Relaxed crystal structures

NaAuSb (P63/mmc), relaxed in r2SCAN:
{"group": "P6_3/mmc", "cell": {"a": 4.589, "c": 8.465}, "sites": [["Na", "2a", 0, 0, 0], ["Au", "2d", "1/3", "2/3", 0.75], ["Sb", "2c", "1/3", "2/3", 0.25]]}

Na4AuSb2 (R-3m), relaxed in r2SCAN:
{"group": "R-3m", "cell": {"a": 5.177, "c": 28.145}, "sites": [["Na", "6c", 0, 0, 0.2057], ["Na", "6c", 0, 0, 0.3793], ["Au", "3a", 0, 0, 0], ["Sb", "6c", 0, 0, 0.0916]]}

Na9Au2Sb4 (R-3m), relaxed in r2SCAN:
{"group": "R-3m", "cell": {"a": 5.255, "c": 54.898}, "sites": [["Na", "3a", 0, 0, 0], ["Na", "6c", 0, 0, 0.065], ["Na", "6c", 0, 0, 0.1467], ["Na", "6c", 0, 0, 0.36], ["Na", "6c", 0, 0, 0.443], ["Au", "6c", 0, 0, 0.2521], ["Sb", "6c", 0, 0, 0.2049], ["Sb", "6c", 0, 0, 0.2997]]}

Na5AuSb2 (P63/mmc), no spin, relaxed in r2SCAN:
{"group": "P6_3/mmc", "cell": {"a": 5.317, "c": 19.024}, "sites": [["Na", "2d", "1/3", "2/3", 0.75], ["Na", "4e", 0, 0, 0.1426], ["Na", "4f", "1/3", "2/3", 0.9463], ["Au", "2c", "1/3", "2/3", 0.25], ["Sb", "4f", "1/3", "2/3", 0.1125]]}

Na5AuSb2 (P63/mmc), relaxed in r2SCAN:
{"group": "P6_3/mmc", "cell": {"a": 5.317, "c": 19.025}, "sites": [["Na", "2d", "1/3", "2/3", 0.75], ["Na", "4e", 0, 0, 0.1426], ["Na", "4f", "1/3", "2/3", 0.9463], ["Au", "2c", "1/3", "2/3", 0.25], ["Sb", "4f", "1/3", "2/3", 0.1125]]}
